Relaxed structures from a DFT study of the etch step (*CH2)(*O)2SiF + HF(g) + HF(g) → (*CH2)(*O)SiF2 + *OH + HF(g) (HF breaking the Si-O back bond, with a second HF as the proton's relay; CH2 in place of one of the site's O neighbours) on α-cristobalite SiO2(101) with 4.9 single silanols per nm²

They can include metastable forms, forms that only their symmetry keeps from distorting, and reference structures, such as a clean host or a free molecule. Many lattices were held, and may come from another functional. Learned potentials proposed many of the starting structures, and made any amorphous part.

A slab (1 C, 3 F, 19 H, 62 O and 32 Si atoms), relaxed in r2SCAN+rVV10 with the first 40 atoms held:
117
Lattice="12.8567 0 0 -2.0524 12.6918 0 0 0 25" pbc="T T F"
H 7.08 2.814 6
H 3.353 5.987 6
H -0.375 9.16 6
H 8.755 12.333 6
H 1.73 0.184 6.474
H 10.859 3.357 6.474
H 7.132 6.53 6.474
H 3.405 9.703 6.474
O 5.86 1.102 7.332
O 2.133 4.275 7.332
O 11.262 7.448 7.332
O 7.535 10.621 7.332
Si 6.589 2.542 7.355
Si 2.862 5.715 7.355
Si -0.866 8.888 7.355
Si 8.264 12.061 7.355
Si 2.254 0.295 7.843
O 9.267 0.518 7.774
Si 11.383 3.467 7.843
O 5.539 3.691 7.774
Si 7.656 6.64 7.843
O 1.812 6.864 7.774
Si 3.929 9.813 7.843
O 10.941 10.037 7.774
O 0 2.816 7.898
O 9.129 5.989 7.898
O 5.402 9.162 7.898
O 1.675 12.335 7.898
Si 5.232 0.017 8.345
O 2.383 1.84 8.29
Si 1.505 3.19 8.345
O 11.512 5.013 8.29
Si 10.634 6.363 8.345
O 7.785 8.186 8.29
Si 6.907 9.536 8.345
O 4.058 11.358 8.29
O 7.806 2.577 8.414
O 4.078 5.75 8.414
O 0.351 8.923 8.414
O 9.481 12.096 8.414
Si 10.777 11.238 8.846
Si 9.105 1.715 8.86
O 10.408 2.671 8.865
Si 5.377 4.892 8.855
O 6.679 5.849 8.866
Si 1.648 8.064 8.851
O 2.953 9.021 8.868
O -0.771 12.189 8.865
O 1.552 3.895 9.788
O 10.647 7.031 9.814
O 6.963 10.149 9.831
O 5.238 0.609 9.866
O 1.432 7.488 10.344
O 10.551 10.661 10.333
O 8.912 1.133 10.362
O 5.19 4.307 10.352
O 0.228 2.148 11.172
Si 0.908 3.613 11.23
O 9.166 5.427 11.242
Si 4.56 0.356 11.307
Si 9.993 6.817 11.273
O 5.485 8.494 11.266
Si 6.295 9.893 11.267
O 1.717 11.639 11.271
O 5.269 11.122 11.537
O -0.171 4.755 11.588
O 9.011 8.045 11.634
O 3.595 1.577 11.722
Si 11.08 10.863 11.847
Si 9.497 1.401 11.863
Si 5.714 4.495 11.876
Si 1.939 7.641 11.873
O 10.989 0.777 11.995
O 3.42 7.025 12.036
O -0.344 10.132 12.014
O 9.641 2.998 12.111
O 7.187 3.865 12.069
O -1.551 12.424 12.201
Si 12.531 1.118 12.3
O 2.095 3.688 12.32
Si 8.722 4.31 12.331
O 5.811 6.058 12.272
O 2.049 9.201 12.309
O 11.18 6.784 12.371
Si 4.953 7.418 12.366
O 7.416 9.945 12.427
Si 1.174 10.559 12.354
O 5.714 0.286 12.487
Si -0.391 5.881 12.739
Si 3.354 2.795 12.781
O 4.693 3.696 12.849
O 0.911 6.843 12.831
Si 8.783 9.146 12.81
Si 5.055 12.141 12.763
O 10.016 10.189 12.851
C 8.457 0.6 13.17
H 9.149 0.063 13.832
H 8.017 1.387 13.797
O -0.137 1.807 13.765
O 8.856 4.888 13.836
O 1.343 11.314 13.783
O 5.19 7.996 13.863
H 5.213 0.531 14.019
F 4.711 11.227 14.033
H 0.764 1.797 14.126
H 4.899 8.888 14.082
O 2.879 2.23 14.226
H 9.744 5.055 14.181
O -0.749 5.164 14.152
H -0.428 4.265 14.293
O 8.674 8.495 14.279
H 7.904 7.954 14.48
H 1.213 10.825 14.599
H 3.51 1.704 14.738
F 5.083 0.794 14.936
H 6.514 0.589 15.908
F 7.38 0.537 16.247

A slab (1 C, 3 F, 19 H, 62 O and 32 Si atoms), relaxed in r2SCAN+rVV10 with the first 40 atoms held:
117
Lattice="12.8567 0 0 -2.0524 12.6918 0 0 0 25" pbc="T T F"
H 7.08 2.814 6
H 3.353 5.987 6
H -0.375 9.16 6
H 8.755 12.333 6
H 1.73 0.184 6.474
H 10.859 3.357 6.474
H 7.132 6.53 6.474
H 3.405 9.703 6.474
O 5.86 1.102 7.332
O 2.133 4.275 7.332
O 11.262 7.448 7.332
O 7.535 10.621 7.332
Si 6.589 2.542 7.355
Si 2.862 5.715 7.355
Si -0.866 8.888 7.355
Si 8.264 12.061 7.355
Si 2.254 0.295 7.843
O 9.267 0.518 7.774
Si 11.383 3.467 7.843
O 5.539 3.691 7.774
Si 7.656 6.64 7.843
O 1.812 6.864 7.774
Si 3.929 9.813 7.843
O 10.941 10.037 7.774
O 0 2.816 7.898
O 9.129 5.989 7.898
O 5.402 9.162 7.898
O 1.675 12.335 7.898
Si 5.232 0.017 8.345
O 2.383 1.84 8.29
Si 1.505 3.19 8.345
O 11.512 5.013 8.29
Si 10.634 6.363 8.345
O 7.785 8.186 8.29
Si 6.907 9.536 8.345
O 4.058 11.358 8.29
O 7.806 2.577 8.414
O 4.078 5.75 8.414
O 0.351 8.923 8.414
O 9.481 12.096 8.414
Si 10.78 11.241 8.842
Si 9.101 1.708 8.874
O 10.406 2.666 8.867
Si 5.377 4.892 8.85
O 6.68 5.849 8.867
Si 1.652 8.066 8.854
O 2.954 9.027 8.867
O -0.77 12.192 8.867
O 5.205 0.681 9.808
O 1.575 3.881 9.795
O 10.684 6.997 9.826
O 6.88 10.209 9.813
O 5.196 4.305 10.348
O 10.58 10.662 10.333
O 8.908 1.129 10.389
O 1.487 7.506 10.36
O 0.24 2.149 11.188
Si 0.939 3.605 11.243
Si 4.715 0.539 11.331
O 9.227 5.379 11.275
Si 10.073 6.76 11.298
Si 6.449 9.912 11.331
O 5.71 8.474 11.383
O -0.127 4.76 11.591
O 2.167 11.73 11.619
O 3.543 1.608 11.655
O 9.095 7.977 11.672
O -0.096 10.291 11.786
Si -1.606 10.865 11.791
Si 9.532 1.361 11.887
Si 5.731 4.471 11.868
Si 2.044 7.657 11.875
O 5.426 11.045 11.909
O 11.022 0.73 11.977
H 6.465 1.724 12.032
O 7.202 3.781 12.012
O 3.539 7.055 12.005
O 9.68 2.961 12.128
O -1.498 12.422 12.199
O 6.01 0.9 12.261
Si 12.559 1.096 12.299
Si 8.735 4.254 12.33
O 5.888 6.011 12.296
O 2.166 9.201 12.345
O 7.751 10.046 12.272
O 2.104 3.691 12.358
O 11.263 6.759 12.392
Si 5.069 7.398 12.415
Si 1.356 10.597 12.434
Si 3.363 2.773 12.783
O 4.715 3.67 12.837
Si -0.288 5.88 12.754
O 1.018 6.839 12.827
Si 8.996 9.148 12.788
O 10.342 10.045 12.846
C 8.577 0.672 13.342
Si 5.555 11.808 13.331
H 7.927 1.468 13.722
O -0.131 1.761 13.778
O 8.785 4.803 13.852
O 5.268 7.898 13.945
O 1.252 11.154 13.956
F 4.104 11.803 14.028
H 9.362 0.551 14.102
H 0.769 1.74 14.143
O 2.933 2.165 14.216
H 9.649 5.023 14.223
O -0.613 5.178 14.182
H 5.207 8.83 14.177
H -0.258 4.297 14.339
O 8.776 8.579 14.281
F 6.237 10.78 14.361
H 7.967 8.092 14.465
H 0.769 10.638 14.607
H 3.554 1.607 14.719
H 5.099 0.002 14.96
F 4.726 0.654 15.524

A slab (1 C, 3 F, 19 H, 62 O and 32 Si atoms), relaxed in r2SCAN+rVV10 with the first 40 atoms held:
117
Lattice="12.8567 0 0 -2.0524 12.6918 0 0 0 25" pbc="T T F"
H 7.08 2.814 6
H 3.353 5.987 6
H -0.375 9.16 6
H 8.755 12.333 6
H 1.73 0.184 6.474
H 10.859 3.357 6.474
H 7.132 6.53 6.474
H 3.405 9.703 6.474
O 5.86 1.102 7.332
O 2.133 4.275 7.332
O 11.262 7.448 7.332
O 7.535 10.621 7.332
Si 6.589 2.542 7.355
Si 2.862 5.715 7.355
Si -0.866 8.888 7.355
Si 8.264 12.061 7.355
Si 2.254 0.295 7.843
O 9.267 0.518 7.774
Si 11.383 3.467 7.843
O 5.539 3.691 7.774
Si 7.656 6.64 7.843
O 1.812 6.864 7.774
Si 3.929 9.813 7.843
O 10.941 10.037 7.774
O 0 2.816 7.898
O 9.129 5.989 7.898
O 5.402 9.162 7.898
O 1.675 12.335 7.898
Si 5.232 0.017 8.345
O 2.383 1.84 8.29
Si 1.505 3.19 8.345
O 11.512 5.013 8.29
Si 10.634 6.363 8.345
O 7.785 8.186 8.29
Si 6.907 9.536 8.345
O 4.058 11.358 8.29
O 7.806 2.577 8.414
O 4.078 5.75 8.414
O 0.351 8.923 8.414
O 9.481 12.096 8.414
Si 1.649 8.06 8.844
Si 9.105 1.716 8.863
O 10.408 2.673 8.864
Si 5.379 4.892 8.854
O 6.678 5.853 8.864
O 2.95 9.02 8.869
Si 10.781 11.239 8.854
O -0.771 12.192 8.865
O 5.196 0.622 9.846
O 1.547 3.903 9.785
O 10.672 7.042 9.806
O 6.917 10.175 9.827
O 1.447 7.414 10.311
O 8.919 1.154 10.373
O 5.214 4.32 10.359
O 10.589 10.677 10.358
O 0.226 2.194 11.209
Si 0.904 3.662 11.235
O 9.125 5.474 11.205
Si 9.979 6.846 11.242
Si 4.55 0.472 11.317
O 5.45 8.574 11.301
Si 6.247 9.987 11.276
O 1.645 11.786 11.416
O 3.591 1.728 11.639
O -0.182 4.813 11.565
O 9.006 8.091 11.564
O 5.247 11.213 11.585
Si 1.923 7.656 11.835
Si 9.483 1.45 11.878
Si 5.709 4.551 11.887
Si 11.074 10.898 11.89
O 10.977 0.839 12.036
O 9.631 3.055 12.099
O 7.181 3.938 12.143
O 3.397 7.048 12.095
O 2.06 9.242 12.096
O -0.342 10.209 12.139
O 5.826 6.133 12.222
O -1.592 12.46 12.246
Si 12.521 1.173 12.339
O 2.079 3.782 12.334
Si 8.726 4.37 12.326
O 5.739 0.465 12.412
O 11.131 6.81 12.378
Si 4.929 7.461 12.351
O 7.406 10.019 12.405
Si 1.207 10.576 12.39
Si -0.411 5.929 12.721
Si 8.739 9.167 12.747
Si 3.345 2.872 12.774
O 0.868 6.92 12.814
Si 4.986 12.272 12.791
O 4.664 3.809 12.87
O 9.99 10.185 12.861
C 8.44 0.678 13.196
H 9.129 0.126 13.846
H 8.014 1.481 13.812
O -0.128 1.863 13.801
O 8.977 4.998 13.809
O 5.036 8.074 13.876
O 1.536 10.968 13.948
H 0.788 1.878 14.128
H 9.895 4.975 14.121
O -0.775 5.202 14.132
O 8.379 8.411 14.141
F 4.619 11.393 14.068
O 2.875 2.242 14.183
H 5.92 8.279 14.216
H -0.371 4.344 14.311
H 8.784 7.554 14.319
H 2.054 10.263 14.404
H 3.431 1.576 14.644
H 3.778 8.697 14.614
H 1.933 12.216 14.717
F 2.947 8.979 15.01
F 4.249 0.303 15.237

A slab (1 C, 3 F, 19 H, 62 O and 32 Si atoms), relaxed in r2SCAN+rVV10 with the first 40 atoms held:
117
Lattice="12.8567 0 0 -2.0524 12.6918 0 0 0 25" pbc="T T F"
H 7.08 2.814 6
H 3.353 5.987 6
H -0.375 9.16 6
H 8.755 12.333 6
H 1.73 0.184 6.474
H 10.859 3.357 6.474
H 7.132 6.53 6.474
H 3.405 9.703 6.474
O 5.86 1.102 7.332
O 2.133 4.275 7.332
O 11.262 7.448 7.332
O 7.535 10.621 7.332
Si 6.589 2.542 7.355
Si 2.862 5.715 7.355
Si -0.866 8.888 7.355
Si 8.264 12.061 7.355
Si 2.254 0.295 7.843
O 9.267 0.518 7.774
Si 11.383 3.467 7.843
O 5.539 3.691 7.774
Si 7.656 6.64 7.843
O 1.812 6.864 7.774
Si 3.929 9.813 7.843
O 10.941 10.037 7.774
O 0 2.816 7.898
O 9.129 5.989 7.898
O 5.402 9.162 7.898
O 1.675 12.335 7.898
Si 5.232 0.017 8.345
O 2.383 1.84 8.29
Si 1.505 3.19 8.345
O 11.512 5.013 8.29
Si 10.634 6.363 8.345
O 7.785 8.186 8.29
Si 6.907 9.536 8.345
O 4.058 11.358 8.29
O 7.806 2.577 8.414
O 4.078 5.75 8.414
O 0.351 8.923 8.414
O 9.481 12.096 8.414
Si 9.102 1.715 8.861
O 10.407 2.671 8.864
Si 5.379 4.889 8.852
O 6.677 5.851 8.866
Si 1.652 8.067 8.858
O 2.958 9.019 8.866
Si 10.776 11.238 8.85
O -0.774 12.188 8.866
O 5.256 0.643 9.828
O 1.553 3.864 9.81
O 10.667 7.031 9.812
O 6.906 10.172 9.828
O 5.2 4.288 10.343
O 10.53 10.666 10.341
O 8.899 1.141 10.363
O 1.476 7.525 10.374
O 0.17 2.167 11.212
O 9.129 5.436 11.202
Si 9.977 6.813 11.247
O 1.696 11.672 11.209
Si 4.547 0.388 11.251
Si 0.905 3.608 11.26
O 5.502 8.514 11.305
Si 6.25 9.956 11.28
O 3.54 1.614 11.553
O -0.14 4.793 11.599
O 8.993 8.047 11.58
O 5.217 11.147 11.611
Si 9.451 1.414 11.874
Si 5.684 4.476 11.878
Si 1.918 7.73 11.923
Si 11.058 10.864 11.858
O 10.936 0.781 12.031
O -0.35 10.178 12.013
O 9.622 3.017 12.106
O 7.171 3.896 12.127
O 5.766 6.051 12.24
O 3.395 7.119 12.182
O -1.615 12.425 12.228
Si 12.478 1.125 12.329
Si 8.715 4.334 12.32
O 5.685 0.398 12.402
O 2.067 3.643 12.387
O 11.132 6.776 12.378
Si 4.956 7.431 12.374
O 2.024 9.285 12.351
O 7.422 10.016 12.394
Si 1.158 10.656 12.361
Si 3.35 2.712 12.732
Si -0.401 5.916 12.739
Si 8.738 9.144 12.744
O 4.654 3.672 12.831
O 0.865 6.916 12.844
Si 4.943 12.226 12.796
O 10.01 10.133 12.859
C 8.389 0.653 13.184
H 7.954 1.465 13.783
O -0.185 1.794 13.804
O 8.952 4.962 13.804
O 1.281 11.469 13.752
H 9.075 0.116 13.851
O 5.206 8.035 13.89
O 2.992 1.949 14.123
H 9.868 4.944 14.121
O 8.335 8.402 14.139
F 4.582 11.386 14.099
H 3.281 1.027 14.2
H 0.713 1.745 14.164
O -0.781 5.196 14.151
H 6.126 8.191 14.161
H -0.358 4.353 14.352
H 8.784 7.581 14.368
H 1.528 10.982 14.568
H 4.157 8.171 14.948
F 3.445 8.189 15.617
H 2.57 9.415 15.793
F 1.966 10.148 15.922

A slab (1 C, 3 F, 19 H, 62 O and 32 Si atoms), relaxed in r2SCAN+rVV10 with the first 40 atoms held:
117
Lattice="12.8567 0 0 -2.0524 12.6918 0 0 0 25" pbc="T T F"
H 7.08 2.814 6
H 3.353 5.987 6
H -0.375 9.16 6
H 8.755 12.333 6
H 1.73 0.184 6.474
H 10.859 3.357 6.474
H 7.132 6.53 6.474
H 3.405 9.703 6.474
O 5.86 1.102 7.332
O 2.133 4.275 7.332
O 11.262 7.448 7.332
O 7.535 10.621 7.332
Si 6.589 2.542 7.355
Si 2.862 5.715 7.355
Si -0.866 8.888 7.355
Si 8.264 12.061 7.355
Si 2.254 0.295 7.843
O 9.267 0.518 7.774
Si 11.383 3.467 7.843
O 5.539 3.691 7.774
Si 7.656 6.64 7.843
O 1.812 6.864 7.774
Si 3.929 9.813 7.843
O 10.941 10.037 7.774
O 0 2.816 7.898
O 9.129 5.989 7.898
O 5.402 9.162 7.898
O 1.675 12.335 7.898
Si 5.232 0.017 8.345
O 2.383 1.84 8.29
Si 1.505 3.19 8.345
O 11.512 5.013 8.29
Si 10.634 6.363 8.345
O 7.785 8.186 8.29
Si 6.907 9.536 8.345
O 4.058 11.358 8.29
O 7.806 2.577 8.414
O 4.078 5.75 8.414
O 0.351 8.923 8.414
O 9.481 12.096 8.414
Si 10.781 11.24 8.848
Si 9.101 1.712 8.863
O 10.406 2.669 8.864
Si 5.379 4.889 8.855
O 6.676 5.853 8.867
Si 1.649 8.066 8.851
O 2.957 9.017 8.869
O -0.772 12.193 8.866
O 5.258 0.669 9.816
O 1.575 3.874 9.802
O 10.639 7.035 9.817
O 6.891 10.156 9.835
O 5.211 4.291 10.348
O 1.432 7.501 10.349
O 10.587 10.667 10.346
O 8.905 1.112 10.359
O 0.193 2.171 11.183
Si 0.929 3.609 11.249
O 9.183 5.41 11.24
O 1.818 11.642 11.224
Si 4.591 0.4 11.251
Si 10.013 6.794 11.283
Si 6.308 9.952 11.319
O 5.553 8.523 11.427
O 3.538 1.575 11.589
O -0.117 4.784 11.594
O 9.021 8.003 11.701
O 5.262 11.131 11.674
Si 9.489 1.375 11.862
Si 5.718 4.458 11.88
Si 1.96 7.668 11.87
Si -1.713 10.891 11.851
O 10.981 0.744 11.987
O 3.433 7.025 12.012
O -0.26 10.218 12.029
O 9.654 2.974 12.082
O 7.203 3.863 12.098
O -1.537 12.454 12.211
Si 12.511 1.127 12.301
Si 8.748 4.288 12.332
O 5.795 6.022 12.28
O 2.116 9.225 12.29
Si 1.27 10.601 12.348
O 5.757 0.462 12.371
O 2.092 3.64 12.375
O 11.205 6.779 12.373
Si 4.952 7.387 12.407
O 7.534 10.051 12.364
Si 3.367 2.711 12.737
Si -0.349 5.901 12.746
O 4.688 3.639 12.826
O 0.933 6.885 12.843
Si 8.836 9.184 12.787
Si 4.973 12.25 12.81
O 10.11 10.165 12.858
C 8.463 0.607 13.206
H 9.152 0.012 13.818
O -0.18 1.81 13.774
O 8.96 4.849 13.833
O 1.413 11.307 13.811
H 8.097 1.416 13.852
O 5.084 7.839 13.974
O 2.981 1.997 14.15
F 4.446 11.457 14.1
H 0.711 1.763 14.151
H 9.868 4.938 14.154
O -0.709 5.175 14.157
H 3.328 1.11 14.305
H -0.362 4.286 14.301
O 8.564 8.635 14.299
H 5.333 8.738 14.267
H 2.242 11.144 14.277
H 8.231 7.731 14.487
H 6.2 7.02 14.777
H 7.318 9.423 14.92
F 6.461 9.814 15.128
F 7.012 6.676 15.157

A slab (1 C, 3 F, 19 H, 62 O and 32 Si atoms), relaxed in r2SCAN+rVV10 with the first 40 atoms held:
117
Lattice="12.8567 0 0 -2.0524 12.6918 0 0 0 25" pbc="T T F"
H 7.08 2.814 6
H 3.353 5.987 6
H -0.375 9.16 6
H 8.755 12.333 6
H 1.73 0.184 6.474
H 10.859 3.357 6.474
H 7.132 6.53 6.474
H 3.405 9.703 6.474
O 5.86 1.102 7.332
O 2.133 4.275 7.332
O 11.262 7.448 7.332
O 7.535 10.621 7.332
Si 6.589 2.542 7.355
Si 2.862 5.715 7.355
Si -0.866 8.888 7.355
Si 8.264 12.061 7.355
Si 2.254 0.295 7.843
O 9.267 0.518 7.774
Si 11.383 3.467 7.843
O 5.539 3.691 7.774
Si 7.656 6.64 7.843
O 1.812 6.864 7.774
Si 3.929 9.813 7.843
O 10.941 10.037 7.774
O 0 2.816 7.898
O 9.129 5.989 7.898
O 5.402 9.162 7.898
O 1.675 12.335 7.898
Si 5.232 0.017 8.345
O 2.383 1.84 8.29
Si 1.505 3.19 8.345
O 11.512 5.013 8.29
Si 10.634 6.363 8.345
O 7.785 8.186 8.29
Si 6.907 9.536 8.345
O 4.058 11.358 8.29
O 7.806 2.577 8.414
O 4.078 5.75 8.414
O 0.351 8.923 8.414
O 9.481 12.096 8.414
Si 1.648 8.063 8.847
Si 10.778 11.24 8.842
Si 9.105 1.714 8.864
O 10.408 2.671 8.864
Si 5.378 4.892 8.857
O 6.679 5.849 8.865
O 2.95 9.023 8.87
O -0.768 12.187 8.868
O 1.571 3.901 9.786
O 10.661 7.032 9.814
O 6.944 10.161 9.831
O 5.209 0.605 9.855
O 1.43 7.472 10.335
O 10.554 10.665 10.333
O 8.927 1.129 10.366
O 5.197 4.317 10.358
O 0.313 2.129 11.179
Si 0.955 3.611 11.238
O 9.214 5.4 11.24
Si 4.625 0.416 11.344
Si 10.022 6.797 11.276
O 5.5 8.503 11.272
Si 6.301 9.911 11.284
O 1.788 11.687 11.457
O -0.149 4.73 11.599
O 9.033 8.017 11.645
O 5.277 11.117 11.615
O 3.617 1.618 11.708
Si 11.097 10.855 11.838
O 11.047 0.781 11.948
Si 9.537 1.377 11.863
Si 5.74 4.505 11.878
Si 1.967 7.606 11.853
O 7.211 3.868 12.045
O 3.447 6.995 11.996
O -0.318 10.119 11.981
O 9.662 2.975 12.127
O -1.511 12.405 12.222
Si 12.58 1.111 12.295
O 2.134 3.716 12.334
Si 8.745 4.29 12.33
O 5.851 6.069 12.272
O 2.082 9.173 12.281
O 5.831 0.43 12.419
O 11.216 6.776 12.367
Si 4.97 7.415 12.356
O 7.453 9.935 12.417
Si 1.193 10.508 12.362
Si -0.363 5.863 12.74
Si 3.395 2.814 12.792
O 0.943 6.825 12.829
Si 8.809 9.129 12.807
Si 5.06 12.205 12.799
O 4.722 3.727 12.866
O 10.054 10.165 12.851
C 8.566 0.535 13.189
H 7.223 12.596 13.739
O -0.107 1.796 13.765
O 8.876 4.882 13.832
H 8.211 1.289 13.902
O 5.153 7.995 13.861
O 1.232 11.042 13.939
H 0.8 1.826 14.112
H 4.865 8.893 14.059
F 4.618 11.326 14.07
O 2.915 2.224 14.224
H 9.765 5.026 14.181
O -0.721 5.16 14.161
H -0.406 4.259 14.301
O 8.711 8.495 14.286
H 7.991 7.883 14.471
H 0.785 10.467 14.571
H 3.473 1.593 14.705
H 1.901 12.097 14.713
F 4.261 0.125 15.311
H 5.796 0.747 15.463
F 6.569 1.276 15.48

A slab (1 C, 2 F, 18 H, 62 O and 32 Si atoms), relaxed in r2SCAN+rVV10 with the first 40 atoms held:
115
Lattice="12.8567 0 0 -2.0524 12.6918 0 0 0 25" pbc="T T F"
H 7.08 2.814 6
H 3.353 5.987 6
H -0.375 9.16 6
H 8.755 12.333 6
H 1.73 0.184 6.474
H 10.859 3.357 6.474
H 7.132 6.53 6.474
H 3.405 9.703 6.474
O 5.86 1.102 7.332
O 2.133 4.275 7.332
O 11.262 7.448 7.332
O 7.535 10.621 7.332
Si 6.589 2.542 7.355
Si 2.862 5.715 7.355
Si -0.866 8.888 7.355
Si 8.264 12.061 7.355
Si 2.254 0.295 7.843
O 9.267 0.518 7.774
Si 11.383 3.467 7.843
O 5.539 3.691 7.774
Si 7.656 6.64 7.843
O 1.812 6.864 7.774
Si 3.929 9.813 7.843
O 10.941 10.037 7.774
O 0 2.816 7.898
O 9.129 5.989 7.898
O 5.402 9.162 7.898
O 1.675 12.335 7.898
Si 5.232 0.017 8.345
O 2.383 1.84 8.29
Si 1.505 3.19 8.345
O 11.512 5.013 8.29
Si 10.634 6.363 8.345
O 7.785 8.186 8.29
Si 6.907 9.536 8.345
O 4.058 11.358 8.29
O 7.806 2.577 8.414
O 4.078 5.75 8.414
O 0.351 8.923 8.414
O 9.481 12.096 8.414
Si 10.781 11.239 8.85
Si 9.1 1.713 8.866
O 10.407 2.668 8.864
Si 5.381 4.892 8.851
O 6.68 5.85 8.864
Si 1.65 8.063 8.852
O 2.953 9.027 8.875
O -0.77 12.192 8.867
O 5.213 0.654 9.829
O 1.56 3.879 9.801
O 10.662 7.022 9.817
O 6.911 10.161 9.829
O 5.212 4.291 10.342
O 1.456 7.472 10.342
O 10.591 10.664 10.346
O 8.886 1.145 10.371
O 0.171 2.181 11.185
Si 0.89 3.626 11.239
O 9.157 5.418 11.236
O 5.583 8.37 11.24
Si 4.572 0.483 11.293
Si 9.986 6.809 11.262
Si 6.235 9.854 11.263
O 1.905 11.681 11.411
H 4.177 10.653 11.457
O 3.449 1.614 11.581
O -0.162 4.805 11.568
O 9.002 8.042 11.596
O 5.083 10.945 11.618
Si 9.464 1.391 11.874
Si 5.715 4.457 11.874
Si 1.965 7.658 11.869
Si -1.75 10.886 11.865
O 10.96 0.771 11.978
O 7.193 3.843 12.105
O 3.433 7.02 12.065
O -0.28 10.243 12.058
O 9.631 2.985 12.152
O 2.109 9.229 12.232
O -1.58 12.451 12.226
Si 12.488 1.135 12.303
Si 8.724 4.308 12.341
O 5.818 6.003 12.303
O 5.744 0.739 12.365
O 2.035 3.672 12.383
O 11.154 6.795 12.385
Si 4.977 7.376 12.381
O 7.415 10.014 12.364
Si 1.25 10.589 12.432
Si 3.325 2.764 12.733
Si -0.386 5.919 12.728
Si 8.749 9.168 12.736
O 4.665 3.657 12.804
O 0.9 6.899 12.825
O 10.03 10.157 12.833
H 6.768 12.164 13.125
C 8.541 0.529 13.224
Si 6.757 0.547 13.584
O -0.197 1.818 13.777
O 8.935 4.936 13.828
O 5.087 8.058 13.843
O 1.334 11.129 13.955
H 9.047 0.876 14.138
O -0.742 5.182 14.137
H 0.673 1.707 14.187
O 2.981 2.119 14.186
H 9.847 4.924 14.155
H 5.969 8.23 14.195
O 8.393 8.47 14.161
H -0.35 4.315 14.292
H 8.823 7.638 14.381
H 2.21 11.168 14.355
F 4.257 11.911 14.355
F 6.411 1.701 14.624
H 3.709 1.796 14.725

A slab (1 C, 2 F, 18 H, 62 O and 32 Si atoms), relaxed in r2SCAN+rVV10 with the first 40 atoms held:
115
Lattice="12.8567 0 0 -2.0524 12.6918 0 0 0 25" pbc="T T F"
H 7.08 2.814 6
H 3.353 5.987 6
H -0.375 9.16 6
H 8.755 12.333 6
H 1.73 0.184 6.474
H 10.859 3.357 6.474
H 7.132 6.53 6.474
H 3.405 9.703 6.474
O 5.86 1.102 7.332
O 2.133 4.275 7.332
O 11.262 7.448 7.332
O 7.535 10.621 7.332
Si 6.589 2.542 7.355
Si 2.862 5.715 7.355
Si -0.866 8.888 7.355
Si 8.264 12.061 7.355
Si 2.254 0.295 7.843
O 9.267 0.518 7.774
Si 11.383 3.467 7.843
O 5.539 3.691 7.774
Si 7.656 6.64 7.843
O 1.812 6.864 7.774
Si 3.929 9.813 7.843
O 10.941 10.037 7.774
O 0 2.816 7.898
O 9.129 5.989 7.898
O 5.402 9.162 7.898
O 1.675 12.335 7.898
Si 5.232 0.017 8.345
O 2.383 1.84 8.29
Si 1.505 3.19 8.345
O 11.512 5.013 8.29
Si 10.634 6.363 8.345
O 7.785 8.186 8.29
Si 6.907 9.536 8.345
O 4.058 11.358 8.29
O 7.806 2.577 8.414
O 4.078 5.75 8.414
O 0.351 8.923 8.414
O 9.481 12.096 8.414
Si 5.38 4.894 8.848
Si 9.098 1.712 8.865
O 10.406 2.663 8.869
O 6.679 5.852 8.863
Si 1.649 8.065 8.851
O 2.953 9.022 8.864
Si 10.782 11.238 8.85
O -0.771 12.193 8.864
O 5.254 0.633 9.84
O 1.563 3.886 9.797
O 10.636 7.031 9.815
O 6.966 10.154 9.828
O 5.206 4.308 10.342
O 1.445 7.489 10.344
O 10.594 10.668 10.346
O 8.856 1.106 10.364
H 5.352 11.934 10.812
O 0.138 2.226 11.177
Si 0.882 3.658 11.235
Si 4.562 0.499 11.292
O 9.134 5.48 11.284
Si 9.976 6.862 11.277
O 5.432 8.595 11.34
Si 6.267 9.977 11.27
O 1.796 11.749 11.391
O 3.513 1.706 11.546
O 5.244 11.23 11.466
O -0.156 4.851 11.552
O 9.005 8.108 11.612
Si 9.445 1.415 11.867
Si 5.701 4.542 11.866
Si 1.943 7.694 11.871
Si -1.753 10.92 11.864
O 10.941 0.799 11.966
O 9.59 3.016 12.064
O 7.161 3.905 12.118
O 3.41 7.052 12.073
O -0.298 10.261 12.084
O 5.818 6.114 12.216
O 2.089 9.262 12.242
O -1.579 12.496 12.182
Si 12.473 1.166 12.286
O 5.732 0.703 12.384
O 2.02 3.688 12.385
Si 8.703 4.338 12.352
O 11.163 6.839 12.374
Si 4.942 7.456 12.387
O 7.405 10.019 12.416
Si 1.235 10.626 12.426
Si 3.343 2.824 12.723
Si -0.392 5.951 12.724
O 4.641 3.781 12.819
O 0.893 6.931 12.837
Si 8.773 9.211 12.787
O 10.02 10.237 12.846
C 8.541 0.6 13.268
H 6.893 12.271 13.289
Si 6.751 0.424 13.58
O -0.22 1.834 13.767
O 8.89 4.854 13.873
O 5.206 7.959 13.912
O 1.345 11.174 13.948
O -0.747 5.198 14.122
H 8.964 1.099 14.153
H 0.641 1.71 14.188
O 3.031 2.137 14.162
H 9.786 5.064 14.172
H 4.866 8.818 14.178
F 4.358 11.674 14.199
H -0.389 4.313 14.256
O 8.642 8.548 14.252
H 2.223 11.188 14.343
H 7.851 8.031 14.437
F 6.299 1.412 14.747
H 3.775 1.82 14.683
